Relaxed structures from a DFT study of Ti at the Σ19 (116)[1-10] symmetric tilt grain boundary in bcc Mo

They can include metastable forms and reference structures, such as a clean host or a free molecule. Learned potentials proposed many of the starting structures, and made any amorphous part.

A periodic cell (Mo107Ti), relaxed in r2SCAN with the first 14 atoms held:
108
Lattice="4.4559 6.867 0 -4.4559 6.867 0 0 0 28.1963" pbc="T T T"
Mo 1.114 2.808 0.49
Mo -1.114 4.983 0.503
Mo 1.114 9.675 0.49
Mo -1.114 11.85 0.503
Mo -3.342 7.111 1.03
Mo 1.114 7.111 1.03
Mo -1.114 2.448 1.872
Mo -1.114 9.315 1.872
Mo -1.114 6.894 26.593
Mo 3.342 6.894 26.593
Mo 1.114 4.845 27.133
Mo 1.114 11.712 27.133
Mo -1.114 2.544 27.307
Mo -1.114 9.411 27.307
Mo 1.115 4.704 2.203
Mo 1.115 11.571 2.203
Mo -1.114 6.81 2.641
Mo 3.342 6.81 2.642
Mo 1.114 2.088 3.321
Mo 1.114 8.955 3.321
Mo -1.114 4.303 3.737
Mo -1.114 11.169 3.738
Mo -3.342 6.458 4.229
Mo 1.114 6.458 4.229
Mo -1.113 1.75 4.809
Mo -1.113 8.616 4.807
Mo 1.116 3.936 5.284
Mo 1.114 10.803 5.283
Mo -1.113 6.108 5.768
Mo 3.343 6.108 5.768
Mo -3.342 8.264 6.316
Mo 1.115 8.264 6.316
Mo -1.113 3.573 6.815
Mo -1.113 10.439 6.818
Mo -3.342 5.746 7.313
Mo 1.115 5.746 7.313
Mo -1.113 7.901 7.858
Mo 3.342 7.901 7.862
Mo 1.115 3.211 8.352
Mo 1.115 10.078 8.352
Mo -1.113 5.384 8.849
Mo 3.343 5.384 8.85
Mo -3.342 7.553 9.38
Mo 1.117 7.553 9.38
Mo -1.113 2.853 9.889
Mo -1.113 9.716 9.902
Mo 1.118 5.053 10.34
Mo 1.112 11.919 10.34
Mo -1.113 7.195 10.941
Mo 3.343 7.206 10.959
Mo 1.121 2.476 11.427
Mo 1.11 9.343 11.427
Mo -1.113 4.706 11.848
Mo -1.113 11.587 11.85
Mo -3.328 6.867 12.502
Mo 1.102 6.867 12.503
Mo -1.113 2.083 12.99
Mo -1.114 8.892 13.025
Mo 1.13 4.366 13.231
Mo 1.098 11.232 13.231
Mo 1.082 1.863 14.603
Mo -1.113 4.053 14.596
Mo 1.148 8.731 14.605
Mo -1.113 10.826 14.593
Ti 3.343 6.558 14.841
Mo -1.113 6.608 15.091
Mo 1.125 4.418 15.983
Mo 1.105 11.286 15.983
Mo -1.114 2.143 16.285
Mo -1.113 9.007 16.309
Mo -3.317 6.911 16.758
Mo 1.089 6.911 16.758
Mo -1.113 4.744 17.417
Mo -1.114 11.635 17.405
Mo 1.113 2.55 17.837
Mo 1.116 9.417 17.837
Mo -1.114 7.259 18.315
Mo 3.342 7.264 18.304
Mo 1.116 5.11 18.909
Mo 1.114 11.977 18.909
Mo -1.113 2.924 19.379
Mo -1.113 9.794 19.371
Mo -3.345 7.625 19.872
Mo 1.118 7.625 19.872
Mo -1.113 5.466 20.406
Mo 3.343 5.465 20.409
Mo 1.113 3.295 20.914
Mo 1.115 10.162 20.914
Mo -1.114 7.985 21.4
Mo 3.342 7.985 21.399
Mo -3.342 5.836 21.958
Mo 1.115 5.836 21.958
Mo -1.113 3.66 22.444
Mo -1.114 10.528 22.442
Mo -3.341 8.357 22.943
Mo 1.114 8.357 22.943
Mo -1.113 6.192 23.472
Mo 3.343 6.192 23.472
Mo 1.115 4.032 23.994
Mo 1.114 10.899 23.995
Mo -1.113 1.827 24.424
Mo -1.113 8.695 24.425
Mo -3.341 6.555 25.046
Mo 1.115 6.555 25.046
Mo -1.113 4.421 25.521
Mo -1.113 11.288 25.52
Mo 1.115 2.179 25.93
Mo 1.114 9.046 25.931

A periodic cell (Mo107Ti), relaxed in r2SCAN with the first 14 atoms held:
108
Lattice="4.4559 6.867 0 -4.4559 6.867 0 0 0 28.1963" pbc="T T T"
Mo 1.114 2.808 0.49
Mo -1.114 4.983 0.503
Mo 1.114 9.675 0.49
Mo -1.114 11.85 0.503
Mo -3.342 7.111 1.03
Mo 1.114 7.111 1.03
Mo -1.114 2.448 1.872
Mo -1.114 9.315 1.872
Mo -1.114 6.894 26.593
Mo 3.342 6.894 26.593
Mo 1.114 4.845 27.133
Mo 1.114 11.712 27.133
Mo -1.114 2.544 27.307
Mo -1.114 9.411 27.307
Mo 1.114 4.692 2.202
Mo 1.114 11.56 2.202
Mo -1.113 6.795 2.639
Mo 3.341 6.795 2.639
Mo 1.114 2.062 3.317
Mo 1.114 8.929 3.32
Mo -1.113 4.276 3.737
Mo -1.114 11.143 3.737
Mo -3.342 6.425 4.228
Mo 1.114 6.426 4.227
Mo -1.113 8.576 4.799
Mo 3.343 8.576 4.799
Mo 1.115 3.89 5.281
Mo 1.115 10.756 5.279
Mo -1.112 6.057 5.761
Mo 3.341 6.057 5.761
Mo -3.341 8.203 6.316
Mo 1.115 8.203 6.318
Mo -1.115 3.509 6.811
Mo -1.111 10.376 6.811
Mo -3.341 5.68 7.309
Mo 1.115 5.678 7.304
Mo -1.108 7.832 7.847
Mo 3.34 7.833 7.847
Mo 1.115 3.135 8.349
Mo 1.115 10 8.342
Mo -1.112 5.306 8.826
Mo 3.343 5.307 8.826
Mo -3.339 7.456 9.38
Mo 1.116 7.46 9.4
Mo -1.114 2.748 9.886
Mo -1.109 9.614 9.886
Mo 1.116 4.956 10.32
Mo 1.116 11.803 10.314
Mo -1.133 7.094 10.934
Mo 3.367 7.094 10.934
Mo 1.116 2.334 11.401
Mo 1.117 9.204 11.433
Mo -1.105 4.608 11.785
Mo -1.119 11.473 11.785
Mo -3.34 6.761 12.527
Ti 1.116 6.699 12.71
Mo -1.15 1.958 13.069
Mo -1.074 8.824 13.071
Mo 1.116 4.1 13.165
Mo 1.116 11.101 13.173
Mo -1.096 4.178 14.546
Mo -1.128 11.046 14.546
Mo 1.117 1.933 14.611
Mo 1.116 8.859 14.676
Mo -1.14 6.72 15.173
Mo 3.369 6.72 15.172
Mo 1.116 4.538 15.924
Mo 1.116 11.38 15.933
Mo -1.104 2.276 16.297
Mo -1.12 9.143 16.296
Mo 1.115 7.033 16.737
Mo -3.34 7.016 16.754
Mo -1.109 4.872 17.404
Mo -1.117 11.739 17.404
Mo 1.115 2.655 17.824
Mo 1.115 9.527 17.838
Mo -1.111 7.364 18.331
Mo 3.34 7.364 18.331
Mo -3.341 5.197 18.892
Mo 1.115 5.196 18.89
Mo -1.113 3.013 19.374
Mo -1.112 9.88 19.374
Mo -3.341 7.704 19.863
Mo 1.115 7.703 19.86
Mo -1.112 5.544 20.408
Mo 3.342 5.544 20.409
Mo 1.115 3.367 20.908
Mo 1.115 10.235 20.913
Mo -1.114 8.057 21.406
Mo 3.343 8.058 21.406
Mo -3.341 5.899 21.954
Mo 1.115 5.9 21.953
Mo -1.112 3.72 22.443
Mo -1.114 10.587 22.442
Mo -3.341 8.409 22.937
Mo 1.115 8.409 22.936
Mo -1.113 6.237 23.474
Mo 3.343 6.237 23.473
Mo 1.115 4.072 23.992
Mo 1.115 10.938 23.993
Mo -1.113 1.864 24.425
Mo -1.113 8.731 24.425
Mo -3.341 6.582 25.046
Mo 1.114 6.582 25.045
Mo -1.113 4.444 25.522
Mo -1.113 11.311 25.522
Mo 1.114 2.201 25.925
Mo 1.114 9.068 25.926

A periodic cell (Mo107Ti), relaxed in r2SCAN with the first 14 atoms held:
108
Lattice="4.4559 6.867 0 -4.4559 6.867 0 0 0 28.1963" pbc="T T T"
Mo 1.114 2.808 0.49
Mo -1.114 4.983 0.503
Mo 1.114 9.675 0.49
Mo -1.114 11.85 0.503
Mo -3.342 7.111 1.03
Mo 1.114 7.111 1.03
Mo -1.114 2.448 1.872
Mo -1.114 9.315 1.872
Mo -1.114 6.894 26.593
Mo 3.342 6.894 26.593
Mo 1.114 4.845 27.133
Mo 1.114 11.712 27.133
Mo -1.114 2.544 27.307
Mo -1.114 9.411 27.307
Mo 1.114 4.702 2.201
Mo 1.114 11.569 2.201
Mo -1.114 6.808 2.641
Mo 3.341 6.808 2.642
Mo 1.114 2.083 3.319
Mo 1.114 8.95 3.319
Mo -1.115 4.298 3.738
Mo -1.115 11.164 3.738
Mo -3.343 6.452 4.228
Mo 1.113 6.452 4.228
Mo -1.114 1.742 4.807
Mo -1.114 8.609 4.807
Mo 1.114 3.927 5.281
Mo 1.114 10.794 5.281
Mo -1.114 6.098 5.768
Mo 3.342 6.098 5.766
Mo -3.342 8.253 6.314
Mo 1.114 8.253 6.314
Mo -1.114 3.56 6.817
Mo -1.114 10.426 6.817
Mo -3.342 5.734 7.309
Mo 1.113 5.734 7.309
Mo -1.114 7.886 7.861
Mo 3.342 7.886 7.86
Mo 1.114 3.196 8.349
Mo 1.114 10.062 8.349
Mo -1.114 5.368 8.846
Mo 3.342 5.369 8.843
Mo -3.341 7.536 9.377
Mo 1.114 7.536 9.377
Mo -1.114 2.83 9.899
Mo -1.114 9.698 9.898
Mo 1.115 5.035 10.328
Mo 1.114 11.902 10.329
Mo 3.342 7.176 10.948
Mo -1.114 7.178 10.952
Mo 1.115 2.445 11.427
Mo 1.114 9.312 11.427
Mo -1.114 4.684 11.836
Mo -1.115 11.555 11.832
Mo -3.342 6.846 12.498
Mo 1.113 6.846 12.498
Mo -1.115 2.022 13.042
Mo -1.115 8.901 13.036
Mo 1.117 4.33 13.208
Mo 1.111 11.197 13.208
Mo 1.116 1.89 14.599
Mo -1.114 4.055 14.593
Mo 1.113 8.758 14.599
Mo -1.114 10.942 14.599
Mo -1.115 6.633 15.115
Mo 3.341 6.632 15.129
Mo 1.099 4.426 15.966
Mo 1.128 11.293 15.966
Mo -1.114 2.163 16.3
Mo -1.114 9.033 16.298
Mo -3.347 6.923 16.743
Mo 1.117 6.922 16.743
Mo -1.115 4.783 17.418
Ti -1.115 11.656 17.415
Mo 1.121 2.579 17.835
Mo 1.105 9.446 17.835
Mo -1.115 7.283 18.318
Mo 3.341 7.297 18.34
Mo 1.099 5.126 18.916
Mo 1.128 11.993 18.916
Mo -1.114 2.924 19.374
Mo -1.114 9.797 19.394
Mo -3.341 7.635 19.865
Mo 1.114 7.635 19.864
Mo -1.114 5.483 20.405
Mo 3.341 5.478 20.397
Mo 1.11 3.306 20.914
Mo 1.118 10.173 20.914
Mo -1.114 8.007 21.391
Mo 3.342 8.001 21.412
Mo -3.343 5.854 21.962
Mo 1.115 5.853 21.961
Mo -1.114 3.672 22.439
Mo -1.114 10.544 22.451
Mo -3.341 8.367 22.937
Mo 1.114 8.367 22.937
Mo -1.113 6.2 23.473
Mo 3.343 6.201 23.474
Mo 1.115 4.039 23.994
Mo 1.114 10.906 23.994
Mo -1.114 1.835 24.427
Mo -1.114 8.701 24.421
Mo -3.342 6.562 25.048
Mo 1.115 6.562 25.048
Mo -1.113 4.427 25.521
Mo -1.113 11.294 25.524
Mo 1.115 2.186 25.926
Mo 1.113 9.053 25.926

A periodic cell (Mo107Ti), relaxed in r2SCAN with the first 14 atoms held:
108
Lattice="4.4559 6.867 0 -4.4559 6.867 0 0 0 28.1963" pbc="T T T"
Mo 1.114 2.808 0.49
Mo -1.114 4.983 0.503
Mo 1.114 9.675 0.49
Mo -1.114 11.85 0.503
Mo -3.342 7.111 1.03
Mo 1.114 7.111 1.03
Mo -1.114 2.448 1.872
Mo -1.114 9.315 1.872
Mo -1.114 6.894 26.593
Mo 3.342 6.894 26.593
Mo 1.114 4.845 27.133
Mo 1.114 11.712 27.133
Mo -1.114 2.544 27.307
Mo -1.114 9.411 27.307
Mo 1.114 4.702 2.2
Mo 1.114 11.568 2.202
Mo -1.114 6.806 2.638
Mo 3.341 6.806 2.638
Mo 1.113 2.081 3.323
Mo 1.114 8.948 3.318
Mo -1.114 4.295 3.736
Mo -1.115 11.162 3.736
Mo -3.343 6.449 4.229
Mo 1.113 6.449 4.228
Mo -1.113 1.739 4.808
Mo -1.115 8.606 4.808
Mo 1.114 3.927 5.276
Mo 1.114 10.79 5.286
Mo -1.113 6.099 5.761
Mo 3.341 6.099 5.761
Mo 1.114 8.249 6.309
Mo -3.342 8.254 6.326
Mo -1.118 3.554 6.814
Mo -1.111 10.421 6.814
Mo -3.342 5.731 7.316
Mo 1.114 5.726 7.321
Mo -1.115 7.882 7.857
Mo 3.342 7.882 7.857
Mo 1.114 3.182 8.331
Mo 1.113 10.044 8.351
Mo -1.128 5.365 8.83
Mo 3.356 5.365 8.829
Mo -3.342 7.531 9.382
Mo 1.115 7.544 9.367
Mo -1.106 2.834 9.895
Mo -1.122 9.701 9.895
Ti 1.114 5.032 10.329
Mo 1.114 11.897 10.33
Mo -1.106 7.167 10.941
Mo 3.334 7.166 10.942
Mo 1.114 2.431 11.426
Mo 1.115 9.305 11.421
Mo -1.13 4.692 11.831
Mo -1.098 11.559 11.831
Mo -3.342 6.849 12.505
Mo 1.114 6.851 12.503
Mo -1.112 2.03 13.032
Mo -1.118 8.897 13.032
Mo 1.114 4.334 13.195
Mo 1.113 11.181 13.206
Mo 1.114 1.885 14.602
Mo -1.111 4.062 14.588
Mo 1.114 8.749 14.592
Mo -1.117 10.929 14.588
Mo -1.115 6.627 15.124
Mo 3.341 6.627 15.124
Mo 1.114 4.421 15.962
Mo 1.113 11.286 15.964
Mo -1.113 2.167 16.296
Mo -1.115 9.034 16.296
Mo -3.343 6.928 16.738
Mo 1.113 6.928 16.736
Mo -1.114 4.786 17.417
Mo -1.116 11.652 17.417
Mo 1.113 2.572 17.833
Mo 1.113 9.439 17.833
Mo -1.115 7.284 18.324
Mo 3.341 7.284 18.323
Mo 1.114 5.128 18.901
Mo 1.114 11.995 18.9
Mo -1.114 2.943 19.376
Mo -1.114 9.81 19.376
Mo -3.342 7.638 19.862
Mo 1.114 7.638 19.861
Mo -1.114 5.484 20.41
Mo 3.342 5.484 20.41
Mo 1.114 3.31 20.912
Mo 1.114 10.177 20.912
Mo -1.114 8.003 21.406
Mo 3.342 8.003 21.406
Mo -3.342 5.851 21.955
Mo 1.114 5.851 21.954
Mo -1.114 3.675 22.444
Mo -1.114 10.542 22.444
Mo -3.342 8.369 22.938
Mo 1.114 8.368 22.938
Mo -1.113 6.202 23.473
Mo 3.343 6.202 23.473
Mo 1.115 4.041 23.994
Mo 1.115 10.908 23.994
Mo -1.113 1.836 24.427
Mo -1.113 8.703 24.426
Mo -3.341 6.562 25.045
Mo 1.115 6.562 25.044
Mo -1.113 4.427 25.522
Mo -1.113 11.294 25.522
Mo 1.114 2.184 25.928
Mo 1.114 9.051 25.927

A periodic cell (Mo107Ti), relaxed in r2SCAN with the first 14 atoms held:
108
Lattice="4.4559 6.867 0 -4.4559 6.867 0 0 0 28.1963" pbc="T T T"
Mo 1.114 2.808 0.49
Mo -1.114 4.983 0.503
Mo 1.114 9.675 0.49
Mo -1.114 11.85 0.503
Mo -3.342 7.111 1.03
Mo 1.114 7.111 1.03
Mo -1.114 2.448 1.872
Mo -1.114 9.315 1.872
Mo -1.114 6.894 26.593
Mo 3.342 6.894 26.593
Mo 1.114 4.845 27.133
Mo 1.114 11.712 27.133
Mo -1.114 2.544 27.307
Mo -1.114 9.411 27.307
Mo 1.114 4.703 2.2
Mo 1.114 11.569 2.201
Mo -1.114 6.808 2.639
Mo 3.341 6.808 2.639
Mo 1.114 2.085 3.317
Mo 1.114 8.952 3.319
Mo -1.115 4.3 3.734
Mo -1.114 11.167 3.734
Mo -3.342 6.454 4.226
Mo 1.113 6.454 4.225
Mo -1.115 1.745 4.805
Mo -1.113 8.612 4.805
Mo 1.114 3.931 5.28
Mo 1.115 10.797 5.279
Mo -1.113 6.103 5.764
Mo 3.342 6.103 5.764
Mo -3.342 8.258 6.309
Mo 1.114 8.258 6.313
Mo -1.114 3.565 6.81
Mo -1.114 10.432 6.81
Mo -3.342 5.737 7.308
Mo 1.114 5.739 7.306
Mo -1.114 7.892 7.854
Mo 3.343 7.891 7.854
Mo 1.114 3.201 8.345
Mo 1.114 10.068 8.349
Mo -1.112 5.374 8.842
Mo 3.341 5.374 8.841
Mo -3.341 7.544 9.362
Mo 1.114 7.541 9.375
Mo -1.112 2.84 9.886
Mo -1.115 9.707 9.887
Mo 1.114 5.037 10.327
Mo 1.114 11.915 10.337
Mo -1.104 7.183 10.936
Mo 3.332 7.183 10.936
Mo 1.115 2.45 11.425
Mo 1.115 9.33 11.435
Mo -1.112 4.695 11.836
Mo -1.117 11.562 11.836
Mo -3.342 6.837 12.437
Mo 1.114 6.833 12.492
Mo -1.136 2.032 13.004
Mo -1.092 8.898 13.005
Mo 1.114 4.338 13.22
Mo 1.113 11.222 13.227
Ti 1.114 1.839 14.597
Mo -1.103 4.026 14.591
Mo 1.115 8.739 14.597
Mo -1.124 10.894 14.591
Mo -1.131 6.618 15.117
Mo 3.359 6.618 15.116
Mo 1.114 4.42 15.97
Mo 1.114 11.267 15.968
Mo -1.124 2.142 16.31
Mo -1.104 9.01 16.31
Mo 1.113 6.902 16.738
Mo -3.342 6.898 16.775
Mo -1.11 4.76 17.421
Mo -1.118 11.627 17.421
Mo 1.114 2.551 17.838
Mo 1.114 9.423 17.834
Mo -1.108 7.265 18.33
Mo 3.335 7.265 18.33
Mo 1.114 5.112 18.914
Mo 1.114 11.983 18.902
Mo -1.113 2.931 19.386
Mo -1.114 9.798 19.386
Mo -3.341 7.626 19.875
Mo 1.115 7.622 19.865
Mo -1.113 5.469 20.413
Mo 3.342 5.47 20.413
Mo 1.114 3.297 20.918
Mo 1.114 10.162 20.915
Mo -1.116 7.989 21.409
Mo 3.344 7.989 21.409
Mo -3.341 5.838 21.958
Mo 1.114 5.841 21.96
Mo -1.113 3.665 22.45
Mo -1.115 10.532 22.45
Mo -3.342 8.36 22.944
Mo 1.114 8.36 22.941
Mo -1.113 6.194 23.475
Mo 3.343 6.194 23.475
Mo 1.115 4.034 23.996
Mo 1.115 10.9 23.997
Mo -1.114 1.829 24.429
Mo -1.113 8.697 24.429
Mo -3.341 6.557 25.046
Mo 1.115 6.557 25.047
Mo -1.114 4.423 25.524
Mo -1.112 11.29 25.524
Mo 1.114 2.181 25.93
Mo 1.114 9.047 25.929

A periodic cell (Mo107Ti), relaxed in r2SCAN with the first 14 atoms held:
108
Lattice="4.4559 6.867 0 -4.4559 6.867 0 0 0 28.1963" pbc="T T T"
Mo 1.114 2.808 0.49
Mo -1.114 4.983 0.503
Mo 1.114 9.675 0.49
Mo -1.114 11.85 0.503
Mo -3.342 7.111 1.03
Mo 1.114 7.111 1.03
Mo -1.114 2.448 1.872
Mo -1.114 9.315 1.872
Mo -1.114 6.894 26.593
Mo 3.342 6.894 26.593
Mo 1.114 4.845 27.133
Mo 1.114 11.712 27.133
Mo -1.114 2.544 27.307
Mo -1.114 9.411 27.307
Mo 1.114 4.703 2.203
Mo 1.114 11.569 2.202
Mo -1.114 6.809 2.642
Mo 3.341 6.808 2.642
Mo 1.114 2.085 3.32
Mo 1.114 8.952 3.321
Mo -1.114 4.299 3.734
Mo -1.115 11.166 3.734
Mo -3.342 6.451 4.229
Mo 1.114 6.453 4.227
Mo -1.112 1.741 4.807
Mo -1.115 8.608 4.807
Mo 1.115 3.928 5.282
Mo 1.115 10.793 5.284
Mo -1.112 6.1 5.767
Mo 3.342 6.1 5.767
Mo -3.341 8.256 6.313
Mo 1.114 8.254 6.319
Mo -1.113 3.566 6.809
Mo -1.115 10.433 6.809
Mo -3.341 5.739 7.314
Mo 1.114 5.736 7.305
Mo -1.11 7.887 7.86
Mo 3.339 7.887 7.86
Mo 1.115 3.197 8.357
Mo 1.115 10.067 8.359
Mo -1.114 5.37 8.842
Mo 3.344 5.369 8.842
Mo -3.341 7.531 9.367
Mo 1.115 7.524 9.379
Mo -1.131 2.831 9.879
Mo -1.095 9.698 9.879
Mo 1.115 5.039 10.333
Mo 1.115 11.912 10.336
Mo -1.118 7.188 10.95
Mo 3.348 7.188 10.95
Ti 1.115 2.445 11.422
Mo 1.116 9.32 11.428
Mo -1.097 4.681 11.83
Mo -1.129 11.548 11.83
Mo -3.341 6.835 12.498
Mo 1.114 6.84 12.498
Mo -1.123 2.034 13.029
Mo -1.104 8.901 13.028
Mo 1.114 4.354 13.238
Mo 1.115 11.216 13.214
Mo 1.115 1.875 14.577
Mo -1.12 4.043 14.592
Mo 1.115 8.728 14.587
Mo -1.106 10.91 14.591
Mo -1.113 6.61 15.122
Mo 3.342 6.609 15.123
Mo 1.114 4.413 15.973
Mo 1.114 11.269 15.972
Mo -1.11 2.152 16.302
Mo -1.117 9.018 16.302
Mo -3.342 6.914 16.736
Mo 1.114 6.917 16.739
Mo -1.113 4.774 17.416
Mo -1.115 11.641 17.416
Mo 1.114 2.56 17.835
Mo 1.114 9.427 17.836
Mo -1.115 7.273 18.326
Mo 3.343 7.273 18.326
Mo 1.115 5.118 18.905
Mo 1.115 11.985 18.904
Mo -1.113 2.933 19.379
Mo -1.113 9.8 19.38
Mo -3.341 7.63 19.862
Mo 1.115 7.629 19.864
Mo -1.114 5.475 20.41
Mo 3.343 5.476 20.41
Mo 1.114 3.303 20.913
Mo 1.114 10.169 20.913
Mo -1.114 7.996 21.407
Mo 3.342 7.996 21.406
Mo -3.341 5.844 21.957
Mo 1.115 5.845 21.957
Mo -1.113 3.669 22.446
Mo -1.113 10.536 22.446
Mo -3.341 8.363 22.939
Mo 1.115 8.363 22.939
Mo -1.113 6.197 23.473
Mo 3.343 6.197 23.473
Mo 1.115 4.036 23.994
Mo 1.115 10.903 23.994
Mo -1.113 1.833 24.427
Mo -1.113 8.7 24.427
Mo -3.341 6.559 25.045
Mo 1.115 6.559 25.045
Mo -1.112 4.425 25.523
Mo -1.113 11.292 25.523
Mo 1.114 2.182 25.928
Mo 1.114 9.049 25.928

A periodic cell (Mo107Ti), relaxed in r2SCAN with the first 14 atoms held:
108
Lattice="4.4559 6.867 0 -4.4559 6.867 0 0 0 28.1963" pbc="T T T"
Mo 1.114 2.808 0.49
Mo -1.114 4.983 0.503
Mo 1.114 9.675 0.49
Mo -1.114 11.85 0.503
Mo -3.342 7.111 1.03
Mo 1.114 7.111 1.03
Mo -1.114 2.448 1.872
Mo -1.114 9.315 1.872
Mo -1.114 6.894 26.593
Mo 3.342 6.894 26.593
Mo 1.114 4.845 27.133
Mo 1.114 11.712 27.133
Mo -1.114 2.544 27.307
Mo -1.114 9.411 27.307
Mo 1.114 4.703 2.203
Mo 1.114 11.57 2.204
Mo -1.114 6.809 2.644
Mo 3.341 6.809 2.643
Mo 1.114 2.086 3.322
Mo 1.114 8.953 3.322
Mo -1.114 4.3 3.74
Mo -1.114 11.167 3.74
Mo -3.342 6.455 4.23
Mo 1.113 6.455 4.23
Mo -1.114 1.746 4.81
Mo -1.114 8.612 4.811
Mo 1.114 3.932 5.285
Mo 1.115 10.799 5.285
Mo -1.114 6.103 5.773
Mo 3.342 6.104 5.772
Mo -3.341 8.26 6.319
Mo 1.113 8.26 6.319
Mo -1.114 3.568 6.821
Mo -1.114 10.434 6.82
Mo -3.343 5.741 7.314
Mo 1.115 5.741 7.314
Mo -1.114 7.893 7.868
Mo 3.342 7.896 7.864
Mo 1.116 3.204 8.354
Mo 1.112 10.071 8.354
Mo -1.114 5.374 8.857
Mo 3.342 5.378 8.852
Mo -3.34 7.546 9.384
Mo 1.113 7.546 9.384
Mo -1.113 2.845 9.902
Mo -1.113 9.709 9.899
Mo 1.119 5.052 10.338
Mo 1.11 11.918 10.338
Mo -1.113 7.194 10.966
Mo 3.343 7.194 10.952
Mo 1.111 2.462 11.432
Mo 1.119 9.329 11.432
Mo -1.114 4.703 11.85
Mo -1.114 11.57 11.854
Mo -3.353 6.854 12.505
Mo 1.125 6.854 12.505
Mo -1.114 2.032 13.027
Mo -1.114 8.906 13.021
Mo 1.108 4.343 13.222
Mo 1.121 11.21 13.222
Mo 1.128 1.891 14.602
Mo -1.113 4.039 14.591
Mo 1.101 8.758 14.601
Ti -1.114 10.899 14.582
Mo -1.114 6.604 15.096
Mo 3.341 6.623 15.137
Mo 1.104 4.398 15.973
Mo 1.124 11.265 15.973
Mo -1.114 2.133 16.291
Mo -1.114 9.019 16.307
Mo -3.343 6.911 16.728
Mo 1.113 6.911 16.728
Mo -1.115 4.776 17.404
Mo -1.114 11.635 17.385
Mo 1.108 2.557 17.834
Mo 1.119 9.423 17.834
Mo -1.115 7.279 18.3
Mo 3.341 7.269 18.326
Mo 1.115 5.122 18.904
Mo 1.113 11.988 18.905
Mo -1.114 2.931 19.367
Mo -1.114 9.803 19.379
Mo -3.34 7.628 19.855
Mo 1.112 7.628 19.855
Mo -1.114 5.471 20.405
Mo 3.342 5.474 20.402
Mo 1.116 3.301 20.91
Mo 1.112 10.168 20.91
Mo -1.114 7.993 21.395
Mo 3.342 7.996 21.402
Mo -3.343 5.844 21.955
Mo 1.116 5.844 21.955
Mo -1.114 3.669 22.44
Mo -1.114 10.535 22.442
Mo -3.342 8.362 22.934
Mo 1.114 8.362 22.934
Mo -1.113 6.196 23.471
Mo 3.343 6.196 23.468
Mo 1.114 4.036 23.992
Mo 1.115 10.903 23.992
Mo -1.114 1.832 24.424
Mo -1.114 8.698 24.423
Mo -3.341 6.559 25.045
Mo 1.114 6.559 25.044
Mo -1.113 4.424 25.52
Mo -1.113 11.291 25.521
Mo 1.114 2.182 25.926
Mo 1.114 9.049 25.926

A slab (Mo107Ti), relaxed in r2SCAN with the first 14 atoms held:
108
Lattice="4.4559 6.867 0 -4.4559 6.867 0 0 0 39.98" pbc="T T F"
Mo -1.113 6.954 18.646
Mo 3.343 6.954 18.646
Mo 1.115 4.88 19.193
Mo 1.115 11.747 19.193
Mo -1.113 2.616 19.312
Mo -1.113 9.483 19.312
Mo 1.115 2.745 20.704
Mo -1.113 4.949 20.741
Mo 1.115 9.612 20.704
Mo -1.113 11.816 20.741
Mo -3.341 7.062 21.288
Mo 1.115 7.062 21.288
Mo -1.113 2.389 22.086
Mo -1.113 9.256 22.086
Mo -1.113 4.17 6.499
Mo -1.113 11.037 6.499
Mo 1.115 1.926 6.998
Mo 1.115 8.793 6.998
Mo -1.113 6.516 7.422
Mo 3.343 6.516 7.422
Mo 1.115 4.427 7.794
Mo 1.115 11.293 7.794
Mo -1.113 2.308 8.274
Mo -1.113 9.175 8.274
Mo -3.341 6.996 8.814
Mo 1.115 6.996 8.814
Mo -1.113 4.836 9.396
Mo -1.113 11.703 9.396
Mo 1.115 2.669 9.896
Mo 1.115 9.536 9.896
Mo -1.113 7.356 10.405
Mo 3.343 7.356 10.405
Mo -3.341 5.184 10.883
Mo 1.115 5.184 10.883
Mo -1.113 3.006 11.395
Mo -1.113 9.873 11.395
Mo -3.341 7.705 11.906
Mo 1.115 7.705 11.906
Mo -1.113 5.544 12.439
Mo 3.343 5.544 12.439
Mo 1.115 3.383 12.953
Mo 1.115 10.25 12.953
Mo -1.113 8.072 13.435
Mo 3.343 8.072 13.435
Mo -3.341 5.914 13.974
Mo 1.115 5.914 13.974
Mo -1.113 3.741 14.469
Mo -1.113 10.608 14.469
Mo -3.341 8.428 14.958
Mo 1.115 8.428 14.958
Mo -1.113 6.263 15.51
Mo 3.343 6.263 15.51
Mo 1.115 4.11 16.023
Mo 1.115 10.977 16.023
Mo -1.113 1.899 16.448
Mo -1.113 8.766 16.448
Mo -3.341 6.626 17.087
Mo 1.115 6.626 17.087
Mo -1.113 4.5 17.547
Mo -1.113 11.368 17.548
Mo 1.115 2.258 17.933
Mo 1.115 9.125 17.933
Mo 1.114 4.637 22.43
Mo 1.116 11.504 22.43
Mo -1.113 6.749 22.876
Mo 3.343 6.748 22.874
Mo 1.115 2.021 23.544
Mo 1.116 8.888 23.544
Mo -1.113 4.236 23.959
Mo -1.113 11.103 23.964
Mo -3.341 6.387 24.461
Mo 1.115 6.387 24.461
Mo -1.113 8.548 25.032
Mo 3.343 8.546 25.036
Mo 1.117 3.865 25.507
Mo 1.113 10.732 25.507
Mo -1.113 6.036 26.007
Mo 3.343 6.036 26.003
Mo -3.339 8.193 26.543
Mo 1.114 8.193 26.543
Mo -1.113 3.505 27.03
Mo -1.113 10.368 27.037
Mo -3.341 5.668 27.543
Mo 1.116 5.668 27.543
Mo -1.113 7.826 28.069
Mo 3.343 7.824 28.082
Mo 1.119 3.131 28.576
Mo 1.112 9.998 28.576
Mo -1.113 5.315 29.097
Mo 3.343 5.306 29.082
Mo -3.346 7.48 29.572
Mo 1.121 7.48 29.572
Mo -1.113 2.798 30.09
Mo -1.113 9.639 30.121
Mo 1.115 4.955 30.586
Mo 1.115 11.822 30.586
Mo -1.113 7.109 31.162
Mo 3.343 7.095 31.171
Mo 1.097 2.423 31.679
Mo 1.134 9.289 31.679
Mo -1.112 4.551 32.193
Mo -1.112 11.429 32.163
Mo -3.345 6.646 32.544
Mo 1.12 6.646 32.544
Mo -1.112 2.117 32.992
Ti -1.111 8.919 33.122
Mo 1.139 4.254 33.466
Mo 1.093 11.121 33.466
